Relaxed structures from a DFT study of these cases:
- tetrakis(dimethylamido)molybdenum adsorbed on a full inhibitor layer of (dimethylamino)trimethylsilane (bound by SiMe3(NMe2) + H* → SiC3H9* + C2H7N; 2.7 per nm²) on amorphous Al2O3 with 7.2 OH per nm²
- the reaction O-[C3H9Si]* + Mo(NMe2)4 → O-Mo(NMe2)3* + [C3H9Si]NMe2 (Mo(NMe2)4 = tetrakis(dimethylamido)molybdenum) at a full inhibitor layer of (dimethylamino)trimethylsilane (bound by SiMe3(NMe2) + H* → SiC3H9* + C2H7N; 2.7 per nm²) on amorphous Al2O3 with 7.2 OH per nm²
- the reaction O-H* + Mo(NMe2)4 → O-Mo(NMe2)3* + HNMe2 (Mo(NMe2)4 = tetrakis(dimethylamido)molybdenum) at a full inhibitor layer of (dimethylamino)trimethylsilane (bound by SiMe3(NMe2) + H* → SiC3H9* + C2H7N; 2.7 per nm²) on amorphous Al2O3 with 7.2 OH per nm²
- tetrakis(dimethylamido)molybdenum adsorbed on a full inhibitor layer of (dimethylamino)trimethylsilane (bound by SiMe3(NMe2) + H* → SiC3H9* + C2H7N; 2.7 per nm²), less one molecule per cell, on amorphous Al2O3 with 7.2 OH per nm²
- the reaction O-H* + Mo(NMe2)4 → O-Mo(NMe2)3* + HNMe2 (Mo(NMe2)4 = tetrakis(dimethylamido)molybdenum) at a full inhibitor layer of (dimethylamino)trimethylsilane (bound by SiMe3(NMe2) + H* → SiC3H9* + C2H7N; 2.7 per nm²), less one molecule per cell, on amorphous Al2O3 with 7.2 OH per nm²
- the reaction O-[C3H9Si]* + Mo(NMe2)4 → O-Mo(NMe2)3* + [C3H9Si]NMe2 (Mo(NMe2)4 = tetrakis(dimethylamido)molybdenum) at a full inhibitor layer of (dimethylamino)trimethylsilane (bound by SiMe3(NMe2) + H* → SiC3H9* + C2H7N; 2.7 per nm²), less one molecule per cell, on amorphous Al2O3 with 7.2 OH per nm²

They can include metastable forms and reference structures, such as a clean host or a free molecule. Learned potentials proposed many of the starting structures, and made any amorphous part.

A slab (Al36C14H54MoN4O61Si2), relaxed in r2SCAN+rVV10 with the first 52 atoms held:
172
Lattice="10.3634 0 0 -0.0736 10.699 0 0 0 32.5" pbc="T T F"
H 0.559 4.656 6
H 9.607 0.713 6.199
H 5.632 10.403 6.731
O 0.467 5.129 6.829
O 9.748 10.666 6.761
H 9.216 6.821 7.071
O 5.081 10.394 7.52
H 5.85 3.325 7.611
H 1.074 0.032 7.696
O 8.667 6.339 7.703
O 9.895 2.857 7.856
O 7.309 9.059 7.923
O 7.394 1.112 8.008
O 5.21 2.731 8.013
O 2.407 3.369 8.13
Al 9.449 4.684 8.081
Al 1.776 5.05 8.104
O 2.843 6.349 8.106
Al 8.641 10.293 8.097
O 1.708 0.529 8.281
Al 1.059 2.227 8.485
Al 5.694 1.061 8.626
O 7.882 4.029 8.639
O 9.609 8.793 8.656
Al 8.473 2.212 8.85
Al 5.698 9.097 8.78
Al 8.071 7.672 8.858
O 3.776 9.044 9.201
Al 3.864 3.176 9.336
O 0.419 4.942 9.326
O 9.387 0.712 9.424
Al 3.141 7.388 9.432
O 4.031 1.361 9.509
O 6.329 7.542 9.528
Al 2.936 10.63 9.5
O 5.972 10.427 9.972
Al 6.879 4.149 10.114
O 0.801 2.328 10.245
O 5.134 4.168 10.174
Al 10.305 8.272 10.16
O 1.593 7.613 10.329
O 9.011 7.104 10.36
O 7.605 2.534 10.503
O 2.728 4.054 10.619
Al 0.226 0.58 10.739
O 4.096 6.629 10.674
Al 0.954 4.024 10.781
O 1.936 10.629 10.955
O 7.274 5.504 11.122
Al 5.875 6.843 11.183
O 9.971 9.604 11.252
Al 4.009 4.947 11.604
Al 5.876 10.126 11.643
Al 8.892 5.925 11.701
O 10.066 4.551 11.954
Al 8.007 1.815 12.093
Al 1.998 7.279 12.081
O 9.729 1.313 12.206
O 6.367 8.456 12.191
O 4.381 10.548 12.511
O 6.877 0.549 12.587
O 2.48 5.651 12.568
O 5.237 5.969 12.613
O 0.29 7.445 12.673
Al 2.546 10.399 12.69
O 4.493 3.599 12.81
Al 10.101 9.146 12.901
O 2.755 8.531 13.073
O 7.605 3.117 13.177
O 2.298 1.443 13.302
O 8.629 5.936 13.505
O 0.892 10.241 13.529
Al 0.375 1.227 13.722
Al 3.507 2.547 13.799
Al 6.014 3.339 13.813
Al 9.703 4.35 13.827
Al 7.079 8.524 13.865
O 8.827 8.622 13.96
Al 5.358 0.229 14.054
Al 2.26 5.393 14.302
Al 5.149 6.148 14.314
O 0.219 2.892 14.372
Al 9.965 7.056 14.444
O 5.058 1.911 14.504
O 0.558 5.527 14.533
H 1.617 3.338 14.841
O 2.58 3.711 14.804
O 6.509 7.15 14.776
O 6.623 9.989 14.804
O 6.039 4.725 14.93
O 3.509 6.542 14.876
Al 2.864 8.33 14.944
O 3.885 9.995 14.922
O 9.424 0.847 14.951
Al 7.652 5.637 15.091
O 1.007 8.044 15.19
O 8.645 4.167 15.346
Al 8.039 10.659 15.701
Al 9.235 2.521 15.774
O 8.866 6.765 15.931
H 3.918 10.046 15.895
H 0.874 8.278 16.118
O 7.602 1.612 16.286
H 8.562 7.602 16.333
O 3.087 8.541 16.697
O 8.487 9.489 16.887
H 7.008 1.871 16.992
H 5.343 7.292 17.003
H 0.522 5.604 17.07
O 10.115 2.573 17.252
H 2.001 4.66 17.322
H 3.218 7.809 17.303
H 0.705 0.462 17.717
H 1.297 9.514 17.73
C 1.098 5.042 17.807
H 6.719 6.639 17.916
H 4.094 5.383 17.951
C 5.857 7.326 17.971
H 6.238 8.342 18.095
C 0.603 10.196 18.229
H 8.252 4.769 18.443
Si 9.216 9.58 18.369
Si 0.083 3.61 18.458
H 9.725 7.15 18.45
H 1.408 5.72 18.606
H 4.051 9.808 18.558
H 5.122 0.55 18.877
C 4.545 5.58 18.934
H 8.32 1.055 19.017
H 5.402 4.895 19.04
N 4.951 6.974 19.047
C 9.222 7.868 19.102
C 8.849 4.255 19.203
H 1.005 10.354 19.236
H 8.217 7.491 19.296
C 4.34 10.53 19.325
C 8.315 0.051 19.448
H 1.999 2.337 19.384
H 3.52 0.402 19.615
H 8.247 3.44 19.615
H 7.208 10.411 19.567
H 3.806 5.333 19.699
C 1.069 2.744 19.79
H 2.03 7.608 19.778
H 9.034 4.971 20.008
H 9.754 7.873 20.054
H 0.51 1.916 20.232
H 8.754 0.127 20.448
N 4.95 9.859 20.462
H 1.33 3.44 20.592
Mo 4.814 7.942 20.739
C 1.85 7.612 20.856
H 1.235 6.732 21.102
H 1.253 8.504 21.096
H 6.03 0.86 21.213
C 5.308 0.097 21.537
H 7.63 8.756 21.498
N 3.104 7.597 21.583
H 8.285 7.139 21.836
H 4.401 0.624 21.867
N 6.172 7.329 21.977
C 7.512 7.869 22.121
H 6.754 5.331 22.4
H 5.663 10.268 22.392
H 5.021 5.681 22.582
C 6.024 6.088 22.722
C 2.88 7.733 23.014
H 7.702 8.154 23.166
H 2.315 8.645 23.255
H 2.301 6.882 23.4
H 3.833 7.766 23.544
H 6.178 6.253 23.798

A slab (Al36C14H54MoN4O61Si2), relaxed in r2SCAN+rVV10 with the first 52 atoms held:
172
Lattice="10.3634 0 0 -0.0736 10.699 0 0 0 32.5" pbc="T T F"
H 0.559 4.656 6
H 9.607 0.713 6.199
H 5.632 10.403 6.731
O 0.467 5.129 6.829
O 9.748 10.666 6.761
H 9.216 6.821 7.071
O 5.081 10.394 7.52
H 5.85 3.325 7.611
H 1.074 0.032 7.696
O 8.667 6.339 7.703
O 9.895 2.857 7.856
O 7.309 9.059 7.923
O 7.394 1.112 8.008
O 5.21 2.731 8.013
O 2.407 3.369 8.13
Al 9.449 4.684 8.081
Al 1.776 5.05 8.104
O 2.843 6.349 8.106
Al 8.641 10.293 8.097
O 1.708 0.529 8.281
Al 1.059 2.227 8.485
Al 5.694 1.061 8.626
O 7.882 4.029 8.639
O 9.609 8.793 8.656
Al 8.473 2.212 8.85
Al 5.698 9.097 8.78
Al 8.071 7.672 8.858
O 3.776 9.044 9.201
Al 3.864 3.176 9.336
O 0.419 4.942 9.326
O 9.387 0.712 9.424
Al 3.141 7.388 9.432
O 4.031 1.361 9.509
O 6.329 7.542 9.528
Al 2.936 10.63 9.5
O 5.972 10.427 9.972
Al 6.879 4.149 10.114
O 0.801 2.328 10.245
O 5.134 4.168 10.174
Al 10.305 8.272 10.16
O 1.593 7.613 10.329
O 9.011 7.104 10.36
O 7.605 2.534 10.503
O 2.728 4.054 10.619
Al 0.226 0.58 10.739
O 4.096 6.629 10.674
Al 0.954 4.024 10.781
O 1.936 10.629 10.955
O 7.274 5.504 11.122
Al 5.875 6.843 11.183
O 9.971 9.604 11.252
Al 4.009 4.947 11.604
Al 8.887 5.925 11.688
Al 5.936 10.144 11.669
O 10.069 4.557 11.961
Al 8.068 1.779 12.058
Al 1.977 7.285 12.083
O 9.812 1.369 12.198
O 6.321 8.412 12.177
O 7.245 0.325 12.435
O 2.464 5.652 12.567
O 5.231 5.947 12.61
O 4.432 10.572 12.562
O 0.266 7.473 12.7
Al 2.55 10.361 12.733
O 4.483 3.578 12.818
Al 10.039 9.178 12.901
O 2.743 8.507 13.075
O 7.568 3.016 13.195
O 2.274 1.435 13.304
O 8.625 5.942 13.49
O 0.866 10.219 13.553
Al 0.395 1.223 13.715
Al 3.473 2.547 13.79
Al 5.988 3.27 13.828
Al 9.726 4.363 13.821
Al 7.022 8.544 13.824
O 8.779 8.648 13.989
Al 5.004 0.09 14.282
Al 2.257 5.411 14.295
Al 5.132 6.143 14.301
O 0.219 2.891 14.396
Al 9.953 7.071 14.433
O 4.982 1.863 14.539
O 0.554 5.54 14.544
O 6.474 10.003 14.741
H 1.599 3.353 14.844
O 2.566 3.724 14.811
O 6.485 7.156 14.778
O 9.399 0.841 14.928
O 6.028 4.707 14.915
O 3.5 6.551 14.896
Al 7.634 5.634 15.038
Al 2.834 8.392 15.001
O 3.564 10 15.007
O 8.646 4.183 15.32
O 1.007 8.015 15.266
Al 7.999 0.001 15.565
Al 9.215 2.521 15.719
O 8.832 6.772 15.916
O 7.566 1.676 16.19
H 8.469 7.62 16.233
H 0.918 8.004 16.229
H 0.616 10.078 16.521
H 5.395 0.82 16.739
O 8.193 9.542 16.839
H 6.992 1.974 16.894
O 3.066 8.184 16.905
H 3.337 10.366 16.881
H 0.373 5.624 17
H 3.147 7.228 16.968
H 3.011 1.822 17.236
H 4.9 5.808 17.206
H 5.599 9.831 17.198
O 10.04 2.585 17.251
H 1.805 4.66 17.383
C 5.246 0.082 17.53
C 0.467 10.275 17.585
H 0.558 0.659 17.697
C 0.891 5.095 17.801
H 6.73 7.224 17.797
N 3.733 10.637 17.792
C 3.238 1.256 18.145
H 7.955 4.731 18.102
Si 9.184 9.615 18.147
H 1.292 9.813 18.13
H 3.422 5.826 18.207
C 4.504 5.951 18.223
H 9.091 7.1 18.294
H 5.759 0.408 18.435
Si 10.19 3.692 18.421
H 1.163 5.812 18.577
H 2.319 1.145 18.71
H 3.954 1.828 18.735
H 4.921 5.138 18.836
N 4.878 7.233 18.794
C 6.329 7.328 18.815
C 8.492 4.291 18.947
C 9.435 7.922 18.919
H 8.359 1.051 19.042
Mo 3.747 8.774 19.04
H 0.141 7.77 19.083
H 6.648 8.292 19.201
H 7.894 3.462 19.338
C 8.485 0.039 19.434
H 6.774 6.533 19.425
H 8.556 5.049 19.732
H 7.432 10.354 19.735
C 0.653 2.97 19.948
H 1.742 2.956 19.857
H 8.932 7.838 19.886
N 2.267 8.182 20.119
H 0.313 1.952 20.155
H 9.099 0.108 20.337
H 2.663 6.135 20.319
H 1.878 10.244 20.344
H 4.195 0.762 20.396
N 4.821 9.479 20.53
H 0.414 3.581 20.824
C 2.149 6.935 20.848
C 1.664 9.29 20.841
H 0.572 9.189 20.872
C 4.856 0.153 21.008
H 5.854 0.616 21
H 1.093 6.655 20.962
H 5.509 7.616 21.229
C 5.528 8.665 21.513
H 6.576 8.983 21.624
H 2.582 7.023 21.855
H 2.042 9.351 21.87
H 4.491 0.208 22.044
H 5.062 8.762 22.504

A slab (Al36C14H54MoN4O61Si2), relaxed in r2SCAN+rVV10 with the first 52 atoms held:
172
Lattice="10.3634 0 0 -0.0736 10.699 0 0 0 32.5" pbc="T T F"
H 0.559 4.656 6
H 9.607 0.713 6.199
H 5.632 10.403 6.731
O 0.467 5.129 6.829
O 9.748 10.666 6.761
H 9.216 6.821 7.071
O 5.081 10.394 7.52
H 5.85 3.325 7.611
H 1.074 0.032 7.696
O 8.667 6.339 7.703
O 9.895 2.857 7.856
O 7.309 9.059 7.923
O 7.394 1.112 8.008
O 5.21 2.731 8.013
O 2.407 3.369 8.13
Al 9.449 4.684 8.081
Al 1.776 5.05 8.104
O 2.843 6.349 8.106
Al 8.641 10.293 8.097
O 1.708 0.529 8.281
Al 1.059 2.227 8.485
Al 5.694 1.061 8.626
O 7.882 4.029 8.639
O 9.609 8.793 8.656
Al 8.473 2.212 8.85
Al 5.698 9.097 8.78
Al 8.071 7.672 8.858
O 3.776 9.044 9.201
Al 3.864 3.176 9.336
O 0.419 4.942 9.326
O 9.387 0.712 9.424
Al 3.141 7.388 9.432
O 4.031 1.361 9.509
O 6.329 7.542 9.528
Al 2.936 10.63 9.5
O 5.972 10.427 9.972
Al 6.879 4.149 10.114
O 0.801 2.328 10.245
O 5.134 4.168 10.174
Al 10.305 8.272 10.16
O 1.593 7.613 10.329
O 9.011 7.104 10.36
O 7.605 2.534 10.503
O 2.728 4.054 10.619
Al 0.226 0.58 10.739
O 4.096 6.629 10.674
Al 0.954 4.024 10.781
O 1.936 10.629 10.955
O 7.274 5.504 11.122
Al 5.875 6.843 11.183
O 9.971 9.604 11.252
Al 4.009 4.947 11.604
Al 5.876 10.125 11.643
Al 8.892 5.925 11.701
O 10.066 4.55 11.953
Al 8.007 1.815 12.093
Al 1.998 7.279 12.082
O 9.729 1.314 12.206
O 6.367 8.456 12.19
O 4.381 10.548 12.512
O 6.877 0.549 12.587
O 2.48 5.652 12.568
O 5.237 5.968 12.613
O 0.289 7.445 12.673
Al 2.546 10.398 12.69
O 4.492 3.599 12.81
Al 10.101 9.146 12.901
O 2.754 8.531 13.074
O 7.604 3.117 13.177
O 2.298 1.442 13.302
O 8.63 5.935 13.505
O 0.892 10.241 13.529
Al 0.374 1.227 13.723
Al 3.506 2.547 13.799
Al 6.013 3.338 13.813
Al 9.703 4.349 13.828
Al 7.079 8.524 13.864
O 8.827 8.622 13.959
Al 5.358 0.228 14.055
Al 2.26 5.394 14.302
Al 5.149 6.148 14.314
O 0.219 2.891 14.373
Al 9.965 7.055 14.443
O 5.057 1.91 14.503
O 0.558 5.526 14.531
H 1.618 3.339 14.842
O 2.58 3.711 14.805
O 6.51 7.15 14.773
O 6.624 9.988 14.804
O 9.422 0.847 14.95
O 6.038 4.725 14.931
O 3.509 6.542 14.877
Al 2.863 8.33 14.946
O 3.889 9.99 14.925
Al 7.653 5.636 15.091
O 1.006 8.043 15.189
O 8.645 4.166 15.347
Al 8.039 10.658 15.701
Al 9.234 2.519 15.775
O 8.866 6.765 15.93
H 3.922 10.038 15.898
H 0.878 8.268 16.121
O 7.602 1.609 16.291
H 8.563 7.602 16.332
O 3.075 8.543 16.701
O 8.484 9.487 16.887
H 7.024 1.862 17.012
H 5.358 7.332 16.973
H 0.497 5.607 17.062
O 10.114 2.57 17.254
H 1.984 4.669 17.29
H 3.23 7.817 17.309
H 1.281 9.524 17.749
H 0.69 0.472 17.764
C 1.087 5.047 17.79
H 4.106 5.375 17.848
H 6.719 6.646 17.887
C 5.856 7.333 17.949
H 6.237 8.343 18.112
C 0.586 10.197 18.258
H 9.725 7.148 18.446
Si 9.2 9.573 18.376
Si 0.091 3.609 18.454
H 8.253 4.756 18.47
H 1.408 5.726 18.584
H 4.019 9.792 18.616
C 4.541 5.551 18.843
H 5.404 4.873 18.942
H 5.068 0.534 18.996
H 8.273 1.037 19.029
N 4.932 6.946 18.997
C 9.213 7.858 19.1
C 8.865 4.246 19.221
H 8.211 7.471 19.289
H 0.982 10.333 19.27
H 2.026 2.343 19.354
C 4.297 10.486 19.412
C 8.281 0.03 19.456
H 8.274 3.429 19.644
H 3.795 5.278 19.591
H 7.177 10.379 19.571
H 3.469 0.334 19.724
C 1.103 2.752 19.773
H 2.002 7.582 19.785
H 9.058 4.965 20.021
H 9.742 7.864 20.054
H 0.554 1.927 20.234
H 8.717 0.109 20.456
N 4.912 9.776 20.523
H 1.378 3.455 20.564
Mo 4.794 7.849 20.725
C 1.835 7.527 20.864
H 1.211 6.642 21.066
H 1.251 8.412 21.159
H 6.01 0.742 21.324
H 7.594 8.69 21.523
N 3.095 7.459 21.575
C 5.203 10.678 21.626
H 8.29 7.077 21.793
N 6.173 7.203 21.924
H 4.375 0.508 21.967
C 7.496 7.772 22.104
H 6.802 5.201 22.235
H 5.063 5.497 22.44
H 5.621 10.123 22.468
C 6.056 5.921 22.6
C 2.893 7.528 23.013
H 7.671 8.013 23.163
H 2.348 8.438 23.307
H 2.303 6.67 23.364
H 3.852 7.517 23.531
H 6.208 6.031 23.684

A slab (Al36C6H30O61Si2), relaxed in r2SCAN+rVV10 with the first 52 atoms held:
135
Lattice="10.3634 0 0 -0.0736 10.699 0 0 0 27.5" pbc="T T F"
H 0.559 4.656 6
H 9.607 0.713 6.199
H 5.632 10.403 6.731
O 0.467 5.129 6.829
O 9.748 10.666 6.761
H 9.216 6.821 7.071
O 5.081 10.394 7.52
H 5.85 3.325 7.611
H 1.074 0.032 7.696
O 8.667 6.339 7.703
O 9.895 2.857 7.856
O 7.309 9.059 7.923
O 7.394 1.112 8.008
O 5.21 2.731 8.013
O 2.407 3.369 8.13
Al 9.449 4.684 8.081
Al 1.776 5.05 8.104
O 2.843 6.349 8.106
Al 8.641 10.293 8.097
O 1.708 0.529 8.281
Al 1.059 2.227 8.485
Al 5.694 1.061 8.626
O 7.882 4.029 8.639
O 9.609 8.793 8.656
Al 8.473 2.212 8.85
Al 5.698 9.097 8.78
Al 8.071 7.672 8.858
O 3.776 9.044 9.201
Al 3.864 3.176 9.336
O 0.419 4.942 9.326
O 9.387 0.712 9.424
Al 3.141 7.388 9.432
O 4.031 1.361 9.509
O 6.329 7.542 9.528
Al 2.936 10.63 9.5
O 5.972 10.427 9.972
Al 6.879 4.149 10.114
O 0.801 2.328 10.245
O 5.134 4.168 10.174
Al 10.305 8.272 10.16
O 1.593 7.613 10.329
O 9.011 7.104 10.36
O 7.605 2.534 10.503
O 2.728 4.054 10.619
Al 0.226 0.58 10.739
O 4.096 6.629 10.674
Al 0.954 4.024 10.781
O 1.936 10.629 10.955
O 7.274 5.504 11.122
Al 5.875 6.843 11.183
O 9.971 9.604 11.252
Al 4.009 4.947 11.604
Al 5.879 10.123 11.643
Al 8.892 5.927 11.702
O 10.067 4.554 11.955
Al 8.007 1.816 12.092
Al 1.995 7.278 12.081
O 9.729 1.313 12.203
O 6.369 8.454 12.197
O 4.382 10.546 12.506
O 6.875 0.552 12.584
O 2.477 5.65 12.566
O 5.237 5.973 12.618
O 0.286 7.442 12.673
Al 2.548 10.397 12.687
O 4.491 3.602 12.81
Al 10.099 9.144 12.902
O 2.754 8.529 13.071
O 7.604 3.118 13.174
O 2.3 1.442 13.3
O 8.628 5.937 13.507
O 0.893 10.239 13.524
Al 0.378 1.226 13.717
Al 3.506 2.548 13.798
Al 6.013 3.341 13.809
Al 9.705 4.351 13.826
Al 7.075 8.519 13.876
Al 5.358 0.231 14.047
O 8.825 8.621 13.965
Al 2.26 5.391 14.3
Al 5.146 6.151 14.321
O 0.218 2.89 14.36
O 5.059 1.912 14.5
O 0.559 5.528 14.54
Al 9.963 7.055 14.451
O 2.582 3.711 14.808
O 6.502 7.152 14.802
O 6.623 9.994 14.798
O 9.433 0.839 14.947
H 1.624 3.338 14.85
O 6.04 4.725 14.93
O 3.502 6.543 14.875
Al 2.863 8.337 14.94
O 3.885 10.001 14.917
Al 7.654 5.632 15.09
O 1.001 8.052 15.188
O 8.65 4.163 15.345
Al 8.042 10.658 15.695
Al 9.252 2.517 15.767
O 8.863 6.76 15.938
H 3.917 10.06 15.888
H 0.841 8.364 16.088
O 7.624 1.612 16.293
H 8.555 7.6 16.332
O 3.1 8.551 16.688
O 8.46 9.476 16.88
H 7.041 1.871 17.008
H 0.635 5.593 17.117
O 10.171 2.569 17.224
H 3.064 7.789 17.266
H 2.091 4.689 17.578
H 0.647 0.323 17.917
C 1.117 5.044 17.929
H 1.12 9.339 17.971
H 8.241 4.795 18.237
Si 9.021 9.563 18.432
C 0.449 10.067 18.437
Si 0.039 3.601 18.458
H 9.387 7.123 18.65
H 1.291 5.735 18.76
H 8.303 1.133 18.989
C 8.745 4.256 19.044
H 7.777 7.559 19.223
C 8.822 7.879 19.201
H 6.945 10.64 19.28
C 8.091 0.132 19.371
H 8.093 3.441 19.37
H 0.805 10.206 19.462
H 1.819 2.262 19.557
C 0.876 2.715 19.874
H 8.847 4.948 19.882
H 9.191 7.878 20.23
H 0.245 1.917 20.273
H 8.338 0.13 20.435
H 1.094 3.407 20.69

A slab (Al36C6H30O61Si2), relaxed in r2SCAN+rVV10 with the first 52 atoms held:
135
Lattice="10.3634 0 0 -0.0736 10.699 0 0 0 27.5" pbc="T T F"
H 0.559 4.656 6
H 9.607 0.713 6.199
H 5.632 10.403 6.731
O 0.467 5.129 6.829
O 9.748 10.666 6.761
H 9.216 6.821 7.071
O 5.081 10.394 7.52
H 5.85 3.325 7.611
H 1.074 0.032 7.696
O 8.667 6.339 7.703
O 9.895 2.857 7.856
O 7.309 9.059 7.923
O 7.394 1.112 8.008
O 5.21 2.731 8.013
O 2.407 3.369 8.13
Al 9.449 4.684 8.081
Al 1.776 5.05 8.104
O 2.843 6.349 8.106
Al 8.641 10.293 8.097
O 1.708 0.529 8.281
Al 1.059 2.227 8.485
Al 5.694 1.061 8.626
O 7.882 4.029 8.639
O 9.609 8.793 8.656
Al 8.473 2.212 8.85
Al 5.698 9.097 8.78
Al 8.071 7.672 8.858
O 3.776 9.044 9.201
Al 3.864 3.176 9.336
O 0.419 4.942 9.326
O 9.387 0.712 9.424
Al 3.141 7.388 9.432
O 4.031 1.361 9.509
O 6.329 7.542 9.528
Al 2.936 10.63 9.5
O 5.972 10.427 9.972
Al 6.879 4.149 10.114
O 0.801 2.328 10.245
O 5.134 4.168 10.174
Al 10.305 8.272 10.16
O 1.593 7.613 10.329
O 9.011 7.104 10.36
O 7.605 2.534 10.503
O 2.728 4.054 10.619
Al 0.226 0.58 10.739
O 4.096 6.629 10.674
Al 0.954 4.024 10.781
O 1.936 10.629 10.955
O 7.274 5.504 11.122
Al 5.875 6.843 11.183
O 9.971 9.604 11.252
Al 4.009 4.947 11.604
Al 5.879 10.122 11.643
Al 8.892 5.927 11.702
O 10.067 4.554 11.954
Al 8.006 1.816 12.092
Al 1.995 7.277 12.081
O 9.728 1.312 12.203
O 6.369 8.454 12.197
O 4.381 10.546 12.505
O 6.873 0.553 12.585
O 2.477 5.65 12.566
O 5.238 5.973 12.618
O 0.286 7.441 12.673
Al 2.548 10.398 12.687
O 4.491 3.602 12.81
Al 10.1 9.143 12.902
O 2.754 8.529 13.07
O 7.604 3.119 13.174
O 2.3 1.442 13.3
O 8.628 5.937 13.507
O 0.893 10.239 13.524
Al 0.378 1.226 13.716
Al 3.506 2.548 13.798
Al 6.013 3.341 13.809
Al 9.706 4.351 13.826
Al 7.075 8.52 13.877
Al 5.361 0.233 14.045
O 8.826 8.62 13.965
Al 2.26 5.391 14.3
Al 5.146 6.152 14.321
O 0.219 2.89 14.36
O 5.059 1.913 14.5
O 0.56 5.529 14.54
Al 9.963 7.055 14.451
H 1.624 3.338 14.85
O 2.582 3.711 14.808
O 6.502 7.152 14.802
O 6.625 9.995 14.799
O 9.433 0.84 14.948
O 6.04 4.726 14.93
O 3.502 6.543 14.874
Al 2.863 8.337 14.94
O 3.887 10 14.915
Al 7.655 5.632 15.09
O 1 8.053 15.187
O 8.65 4.163 15.345
Al 8.043 10.658 15.696
Al 9.254 2.517 15.768
O 8.863 6.76 15.938
H 3.92 10.06 15.887
H 0.838 8.37 16.085
O 7.626 1.612 16.296
H 8.555 7.6 16.332
O 3.102 8.552 16.687
O 8.462 9.475 16.88
H 7.043 1.871 17.011
H 0.63 5.601 17.123
O 10.175 2.571 17.223
H 3.058 7.791 17.266
H 2.092 4.692 17.558
H 0.648 0.324 17.916
C 1.123 5.046 17.925
H 1.124 9.341 17.964
H 8.246 4.784 18.258
Si 9.026 9.559 18.431
C 0.453 10.067 18.433
Si 0.052 3.599 18.458
H 9.393 7.119 18.64
H 1.308 5.73 18.758
H 8.305 1.127 18.997
C 8.762 4.249 19.06
H 7.786 7.554 19.224
C 8.831 7.873 19.196
H 6.949 10.631 19.285
C 8.096 0.124 19.375
H 8.118 3.433 19.396
H 1.841 2.256 19.534
H 0.811 10.203 19.458
C 0.903 2.709 19.863
H 8.871 4.944 19.895
H 9.206 7.87 20.223
H 0.275 1.912 20.267
H 8.344 0.118 20.439
H 1.131 3.4 20.679
